Relaxed crystal structures

Cu2MgSiSe3S (Cm), relaxed in r2SCANh:
{"group": "Cm", "cell": {"a": 7.916, "b": 7.934, "c": 6.63, "beta": 126.14}, "sites": [["Cu", "4b", 0, 0.2361, 0], ["Mg", "2a", 0.482, 0, 0.4748], ["Si", "2a", 0.9993, 0, 0.4829], ["Se", "2a", 0.6414, 0, 0.2275], ["Se", "4b", 0.1228, 0.2291, 0.7408], ["S", "2a", 0.0968, 0, 0.2407]]}

PbCu16Mg8Si7Se24S8 (Cm), relaxed in r2SCANh:
{"group": "Cm", "cell": {"a": 15.882, "b": 15.927, "c": 10.815, "beta": 89.54}, "sites": [["Cu", "4b", 0, 0.1183, 0], ["Cu", "4b", 0.5047, 0.1207, -0.0101], ["Cu", "4b", 0.2474, 0.1344, -0.0077], ["Cu", "4b", 0.7512, 0.1321, -0.0006], ["Cu", "4b", 0.2476, 0.121, 0.5064], ["Cu", "4b", 0.7504, 0.1176, 0.4963], ["Cu", "4b", 0.0006, 0.1314, 0.4978], ["Cu", "4b", 0.5028, 0.1348, 0.5046], ["Mg", "2a", 0.1193, 0, 0.2375], ["Mg", "2a", 0.627, 0, 0.2351], ["Mg", "2a", 0.3729, 0, 0.7369], ["Mg", "2a", 0.8726, 0, 0.7361], ["Mg", "4b", 0.3724, 0.2536, 0.2357], ["Mg", "4b", 0.1227, 0.2498, 0.7355], ["Pb", "2a", 0.379, 0, 0.2414], ["Si", "2a", 0.8795, 0, 0.2401], ["Si", "2a", 0.6308, 0, 0.7377], ["Si", "2a", 0.1276, 0, 0.7392], ["Si", "4b", 0.6289, 0.2499, 0.2402], ["Si", "4b", 0.3792, 0.2514, 0.742], ["Se", "2a", 0.2484, 0, 0.0935], ["Se", "2a", 0.7659, 0, 0.1114], ["Se", "2a", 0.5148, 0, 0.6124], ["Se", "2a", 0.0133, 0, 0.6111], ["Se", "4b", 0.5141, 0.2498, 0.112], ["Se", "4b", 0.2639, 0.2534, 0.6158], ["Se", "4b", 0.3754, 0.1309, 0.3885], ["Se", "4b", 0.8768, 0.1135, 0.3688], ["Se", "4b", 0.6262, 0.1355, 0.3689], ["Se", "4b", 0.1267, 0.1358, 0.3693], ["Se", "4b", 0.6305, 0.1151, 0.864], ["Se", "4b", 0.1234, 0.1151, 0.8656], ["Se", "4b", 0.3766, 0.1364, 0.8687], ["Se", "4b", 0.8768, 0.1345, 0.8702], ["S", "2a", 0.5059, 0, 0.0979], ["S", "2a", 0.9878, 0, 0.1189], ["S", "2a", 0.7394, 0, 0.6167], ["S", "2a", 0.2375, 0, 0.6202], ["S", "4b", 0.7379, 0.2501, 0.1187], ["S", "4b", 0.4887, 0.253, 0.6225]]}

Cu16Mg8RuSi7Se24S8 (Cm), relaxed in r2SCANh:
{"group": "Cm", "cell": {"a": 15.844, "b": 15.871, "c": 10.721, "beta": 89.49}, "sites": [["Cu", "4b", 0, 0.1187, 0], ["Cu", "4b", 0.5029, 0.1171, -0.0033], ["Cu", "4b", 0.2484, 0.1302, -0.0022], ["Cu", "4b", 0.7511, 0.1324, 0.0001], ["Cu", "4b", 0.251, 0.12, 0.501], ["Cu", "4b", 0.7502, 0.1175, 0.4974], ["Cu", "4b", 0.0005, 0.1316, 0.4985], ["Cu", "4b", 0.4984, 0.133, 0.4993], ["Mg", "2a", 0.1221, 0, 0.2362], ["Mg", "2a", 0.6237, 0, 0.2366], ["Mg", "2a", 0.373, 0, 0.7362], ["Mg", "2a", 0.8728, 0, 0.7365], ["Mg", "4b", 0.3724, 0.2488, 0.2388], ["Mg", "4b", 0.1227, 0.2499, 0.7355], ["Ru", "2a", 0.3811, 0, 0.2361], ["Si", "2a", 0.8793, 0, 0.2405], ["Si", "2a", 0.6294, 0, 0.7395], ["Si", "2a", 0.1291, 0, 0.7398], ["Si", "4b", 0.629, 0.25, 0.2406], ["Si", "4b", 0.3792, 0.2499, 0.7414], ["Se", "2a", 0.2608, 0, 0.1086], ["Se", "2a", 0.7645, 0, 0.1126], ["Se", "2a", 0.5146, 0, 0.612], ["Se", "2a", 0.014, 0, 0.6125], ["Se", "4b", 0.5138, 0.2495, 0.113], ["Se", "4b", 0.2643, 0.2512, 0.6131], ["Se", "4b", 0.3758, 0.1155, 0.3744], ["Se", "4b", 0.8767, 0.1146, 0.3693], ["Se", "4b", 0.6258, 0.1356, 0.3701], ["Se", "4b", 0.1269, 0.1354, 0.3699], ["Se", "4b", 0.6283, 0.1149, 0.8681], ["Se", "4b", 0.1255, 0.1148, 0.8685], ["Se", "4b", 0.3766, 0.1355, 0.8705], ["Se", "4b", 0.8767, 0.1353, 0.8697], ["S", "2a", 0.4943, 0, 0.1119], ["S", "2a", 0.9884, 0, 0.1191], ["S", "2a", 0.7389, 0, 0.6189], ["S", "2a", 0.2384, 0, 0.6189], ["S", "4b", 0.7385, 0.2507, 0.1195], ["S", "4b", 0.4883, 0.2506, 0.6199]]}

Cu16Mg8GeSi8Se23S8 (Cm), relaxed in r2SCANh:
{"group": "Cm", "cell": {"a": 15.933, "b": 15.858, "c": 10.716, "beta": 89.2}, "sites": [["Cu", "4b", 0, 0.1192, 0], ["Cu", "4b", 0.5031, 0.1173, 0.002], ["Cu", "4b", 0.248, 0.1314, -0.0024], ["Cu", "4b", 0.7509, 0.1328, 0.0023], ["Cu", "4b", 0.2532, 0.1172, 0.4979], ["Cu", "4b", 0.7528, 0.119, 0.5023], ["Cu", "4b", 0.002, 0.1322, 0.4993], ["Cu", "4b", 0.5019, 0.1319, 0.5022], ["Mg", "2a", 0.1191, 0, 0.2295], ["Mg", "2a", 0.6258, 0, 0.2454], ["Mg", "2a", 0.3734, 0, 0.7397], ["Mg", "2a", 0.8736, 0, 0.7375], ["Mg", "4b", 0.3747, 0.2481, 0.2398], ["Mg", "4b", 0.1236, 0.2508, 0.7352], ["Si", "2a", 0.3827, 0, 0.2375], ["Si", "2a", 0.8786, 0, 0.2421], ["Si", "2a", 0.6307, 0, 0.7429], ["Si", "2a", 0.1297, 0, 0.7399], ["Si", "4b", 0.6302, 0.2512, 0.2437], ["Si", "4b", 0.3799, 0.2497, 0.7434], ["Ge", "2a", 0.2662, 0, 0.1046], ["Se", "2a", 0.7641, 0, 0.1159], ["Se", "2a", 0.5162, 0, 0.6169], ["Se", "2a", 0.0154, 0, 0.6138], ["Se", "4b", 0.5167, 0.2501, 0.1158], ["Se", "4b", 0.2665, 0.2486, 0.6154], ["Se", "4b", 0.3806, 0.1137, 0.3722], ["Se", "4b", 0.878, 0.1146, 0.3704], ["Se", "4b", 0.6291, 0.1377, 0.3742], ["Se", "4b", 0.1285, 0.1334, 0.3703], ["Se", "4b", 0.6284, 0.1149, 0.8705], ["Se", "4b", 0.1251, 0.1148, 0.868], ["Se", "4b", 0.378, 0.1352, 0.8747], ["Se", "4b", 0.8767, 0.1356, 0.8713], ["S", "2a", 0.4966, 0, 0.1245], ["S", "2a", 0.9853, 0, 0.1182], ["S", "2a", 0.7396, 0, 0.6216], ["S", "2a", 0.2397, 0, 0.6219], ["S", "4b", 0.7398, 0.2512, 0.123], ["S", "4b", 0.4888, 0.2503, 0.6224]]}

Cu15Mg8GaSi8Se24S8 (P1), relaxed in r2SCANh:
{"group": "P1", "cell": {"a": 11.199, "b": 11.273, "c": 10.768, "alpha": 89.3, "beta": 89.73, "gamma": 90.53}, "sites": [["Ga", "1a", 0.2715, 0.7021, 0.4276], ["Cu", "1a", 0.8829, 0.1197, -0.0009], ["Cu", "1a", 0.1131, 0.8798, 0.003], ["Cu", "1a", 0.382, 0.6138, 0.0024], ["Cu", "1a", 0.6189, 0.381, -0.0033], ["Cu", "1a", 0.1166, 0.3801, 0.0022], ["Cu", "1a", 0.3837, 0.1172, -0.0083], ["Cu", "1a", 0.6203, 0.8811, -0.0042], ["Cu", "1a", 0.8753, 0.615, 0.0055], ["Cu", "1a", 0.1309, 0.366, 0.5018], ["Cu", "1a", 0.3699, 0.132, 0.5003], ["Cu", "1a", 0.6325, 0.8692, 0.5047], ["Cu", "1a", 0.8681, 0.633, 0.499], ["Cu", "1a", 0.8646, 0.1327, 0.4988], ["Cu", "1a", 0.129, 0.8757, 0.4998], ["Cu", "1a", 0.6252, 0.3725, 0.5046], ["Mg", "1a", 0.1188, 0.122, 0.2359], ["Mg", "1a", 0.6185, 0.6162, 0.2408], ["Mg", "1a", 0.1236, 0.6206, 0.2404], ["Mg", "1a", 0.6259, 0.1217, 0.2326], ["Mg", "1a", 0.3746, 0.378, 0.732], ["Mg", "1a", 0.8717, 0.872, 0.7397], ["Mg", "1a", 0.8741, 0.3745, 0.7315], ["Mg", "1a", 0.3815, 0.8792, 0.7581], ["Si", "1a", 0.3815, 0.3645, 0.2361], ["Si", "1a", 0.8728, 0.8784, 0.2419], ["Si", "1a", 0.3814, 0.8837, 0.2342], ["Si", "1a", 0.8785, 0.3787, 0.2423], ["Si", "1a", 0.1282, 0.1302, 0.7412], ["Si", "1a", 0.6286, 0.6247, 0.738], ["Si", "1a", 0.1264, 0.6307, 0.7512], ["Si", "1a", 0.6294, 0.1306, 0.7401], ["Se", "1a", 0.2638, 0.2557, 0.1066], ["Se", "1a", 0.7581, 0.7615, 0.1161], ["Se", "1a", 0.2661, 0.7646, 0.1101], ["Se", "1a", 0.7657, 0.2651, 0.1115], ["Se", "1a", 0.0106, 0.0165, 0.6141], ["Se", "1a", 0.5088, 0.5235, 0.606], ["Se", "1a", 0.0195, 0.5191, 0.612], ["Se", "1a", 0.5131, 0.0129, 0.6166], ["Se", "1a", 0.2648, 0.4719, 0.3612], ["Se", "1a", 0.7625, 0.489, 0.3719], ["Se", "1a", 0.2641, 0.9932, 0.3663], ["Se", "1a", 0.7582, 0.9912, 0.37], ["Se", "1a", 0.497, 0.255, 0.3678], ["Se", "1a", 0.4915, 0.7669, 0.3679], ["Se", "1a", 0.9899, 0.2609, 0.3705], ["Se", "1a", 0.9875, 0.7644, 0.3679], ["Se", "1a", 0.5165, 0.734, 0.8735], ["Se", "1a", 0.0054, 0.7382, 0.8771], ["Se", "1a", 0.5116, 0.2425, 0.8654], ["Se", "1a", 0.0107, 0.2427, 0.8669], ["Se", "1a", 0.7425, 0.5089, 0.8663], ["Se", "1a", 0.7415, 0.0138, 0.869], ["Se", "1a", 0.2402, 0.5098, 0.8725], ["Se", "1a", 0.2346, 0.0126, 0.8735], ["S", "1a", 0.4887, 0.4817, 0.1194], ["S", "1a", 0.9838, 0.9873, 0.1208], ["S", "1a", 0.4909, 0.9903, 0.1129], ["S", "1a", 0.9885, 0.488, 0.1216], ["S", "1a", 0.24, 0.2373, 0.6203], ["S", "1a", 0.7396, 0.7378, 0.6206], ["S", "1a", 0.2344, 0.7557, 0.6484], ["S", "1a", 0.7368, 0.2399, 0.6176]]}

Cu16Mg7PdSi8Se24S8 (Cm), relaxed in r2SCANh:
{"group": "Cm", "cell": {"a": 15.85, "b": 15.871, "c": 10.645, "beta": 89.54}, "sites": [["Cu", "4b", 0, 0.1143, 0.008], ["Cu", "4b", 0.5004, 0.1181, 0.003], ["Cu", "4b", 0.2514, 0.1281, 0.007], ["Cu", "4b", 0.7506, 0.1316, 0.0025], ["Cu", "4b", 0.2453, 0.1186, 0.4981], ["Cu", "4b", 0.7495, 0.1186, 0.5045], ["Cu", "4b", 0.0052, 0.1326, 0.4979], ["Cu", "4b", 0.5007, 0.1325, 0.5041], ["Pd", "2a", 0.1217, 0, 0.212], ["Mg", "2a", 0.6228, 0, 0.2426], ["Mg", "2a", 0.3718, 0, 0.7371], ["Mg", "2a", 0.8737, 0, 0.7388], ["Mg", "4b", 0.3726, 0.2501, 0.2406], ["Mg", "4b", 0.1225, 0.2491, 0.7423], ["Si", "2a", 0.382, 0, 0.2491], ["Si", "2a", 0.8763, 0, 0.2499], ["Si", "2a", 0.6292, 0, 0.745], ["Si", "2a", 0.1287, 0, 0.7445], ["Si", "4b", 0.6291, 0.2509, 0.2433], ["Si", "4b", 0.3791, 0.2498, 0.7445], ["Se", "2a", 0.2649, 0, 0.1253], ["Se", "2a", 0.7635, 0, 0.1173], ["Se", "2a", 0.5145, 0, 0.6162], ["Se", "2a", 0.0148, 0, 0.6147], ["Se", "4b", 0.5137, 0.2501, 0.1152], ["Se", "4b", 0.2633, 0.249, 0.6166], ["Se", "4b", 0.3764, 0.1151, 0.3765], ["Se", "4b", 0.8762, 0.1153, 0.377], ["Se", "4b", 0.6264, 0.1366, 0.374], ["Se", "4b", 0.1262, 0.1298, 0.3597], ["Se", "4b", 0.6266, 0.1147, 0.8739], ["Se", "4b", 0.1265, 0.1138, 0.8756], ["Se", "4b", 0.3764, 0.1344, 0.8734], ["Se", "4b", 0.8771, 0.135, 0.8741], ["S", "2a", 0.4891, 0, 0.124], ["S", "2a", 0.9862, 0, 0.1315], ["S", "2a", 0.7384, 0, 0.6238], ["S", "2a", 0.2371, 0, 0.6213], ["S", "4b", 0.7388, 0.25, 0.1219], ["S", "4b", 0.4889, 0.251, 0.6233]]}

Cu16Mg7PtSi8Se24S8 (Cm), relaxed in r2SCANh:
{"group": "Cm", "cell": {"a": 15.864, "b": 15.918, "c": 10.634, "beta": 89.59}, "sites": [["Cu", "4b", 0, 0.1125, 0.008], ["Cu", "4b", 0.4999, 0.1177, 0.0009], ["Cu", "4b", 0.2518, 0.1268, 0.0064], ["Cu", "4b", 0.7515, 0.1313, 0.0003], ["Cu", "4b", 0.2448, 0.1194, 0.4958], ["Cu", "4b", 0.7494, 0.1186, 0.5034], ["Cu", "4b", 0.0056, 0.1333, 0.4963], ["Cu", "4b", 0.5011, 0.1326, 0.5029], ["Pt", "2a", 0.1219, 0, 0.228], ["Mg", "2a", 0.6234, 0, 0.2387], ["Mg", "2a", 0.3719, 0, 0.7337], ["Mg", "2a", 0.8745, 0, 0.7363], ["Mg", "4b", 0.3731, 0.25, 0.2391], ["Mg", "4b", 0.1227, 0.2489, 0.7432], ["Si", "2a", 0.3817, 0, 0.2488], ["Si", "2a", 0.8773, 0, 0.25], ["Si", "2a", 0.6296, 0, 0.7435], ["Si", "2a", 0.129, 0, 0.7424], ["Si", "4b", 0.6293, 0.2487, 0.2383], ["Si", "4b", 0.3792, 0.2497, 0.743], ["Se", "2a", 0.2626, 0, 0.1297], ["Se", "2a", 0.7657, 0, 0.1159], ["Se", "2a", 0.5154, 0, 0.6144], ["Se", "2a", 0.0157, 0, 0.6118], ["Se", "4b", 0.5138, 0.25, 0.1118], ["Se", "4b", 0.2631, 0.2492, 0.6159], ["Se", "4b", 0.3767, 0.1151, 0.3754], ["Se", "4b", 0.8761, 0.1153, 0.3759], ["Se", "4b", 0.6266, 0.1363, 0.3708], ["Se", "4b", 0.1261, 0.1325, 0.3561], ["Se", "4b", 0.6268, 0.1139, 0.8727], ["Se", "4b", 0.1266, 0.1128, 0.8742], ["Se", "4b", 0.376, 0.1342, 0.8706], ["Se", "4b", 0.878, 0.1352, 0.8716], ["S", "2a", 0.4879, 0, 0.1231], ["S", "2a", 0.9896, 0, 0.137], ["S", "2a", 0.7384, 0, 0.6226], ["S", "2a", 0.2365, 0, 0.6183], ["S", "4b", 0.7392, 0.2499, 0.1191], ["S", "4b", 0.4892, 0.2507, 0.6228]]}

Cu16Mg7PtSi8Se24S8 (Cm), relaxed in r2SCANh:
{"group": "Cm", "cell": {"a": 15.841, "b": 15.885, "c": 13.21, "beta": 126.38}, "sites": [["Cu", "4b", 0.004, 0.1132, 0.008], ["Cu", "4b", 0.4994, 0.1175, -0.0016], ["Cu", "4b", 0.2548, 0.1274, 0.0063], ["Cu", "4b", 0.7503, 0.1311, -0.002], ["Cu", "4b", 0.4924, 0.1191, 0.4937], ["Cu", "4b", 0.001, 0.1186, 0.5035], ["Cu", "4b", 0.2523, 0.1331, 0.4942], ["Cu", "4b", 0.7529, 0.1325, 0.5031], ["Pt", "2a", 0.2352, 0, 0.2264], ["Mg", "2a", 0.7421, 0, 0.2377], ["Mg", "2a", 0.7392, 0, 0.7348], ["Mg", "2a", 0.2411, 0, 0.7341], ["Mg", "4b", 0.492, 0.25, 0.238], ["Mg", "4b", 0.4935, 0.2511, 0.7414], ["Si", "2a", 0.5061, 0, 0.2475], ["Si", "2a", 0.0009, 0, 0.2486], ["Si", "2a", 0.0017, 0, 0.7452], ["Si", "2a", 0.4986, 0, 0.7387], ["Si", "4b", 0.7482, 0.2485, 0.2377], ["Si", "4b", 0.7503, 0.25, 0.7419], ["Se", "2a", 0.3269, 0, 0.1284], ["Se", "2a", 0.8217, 0, 0.1138], ["Se", "2a", 0.8223, 0, 0.6148], ["Se", "2a", 0.3197, 0, 0.6093], ["Se", "4b", 0.5689, 0.2494, 0.1108], ["Se", "4b", 0.5702, 0.2486, 0.6141], ["Se", "4b", 0.5646, 0.1154, 0.3745], ["Se", "4b", 0.0632, 0.1156, 0.3751], ["Se", "4b", 0.8121, 0.1357, 0.371], ["Se", "4b", 0.3039, 0.1323, 0.3552], ["Se", "4b", 0.5619, 0.1137, 0.8701], ["Se", "4b", 0.0642, 0.1138, 0.8753], ["Se", "4b", 0.3107, 0.1344, 0.8705], ["Se", "4b", 0.814, 0.1346, 0.871], ["S", "2a", 0.5488, 0, 0.1204], ["S", "2a", 0.0573, 0, 0.1356], ["S", "2a", 0.0488, 0, 0.6221], ["S", "2a", 0.5459, 0, 0.6162], ["S", "4b", 0.7983, 0.2492, 0.1178], ["S", "4b", 0.8001, 0.2515, 0.621]]}
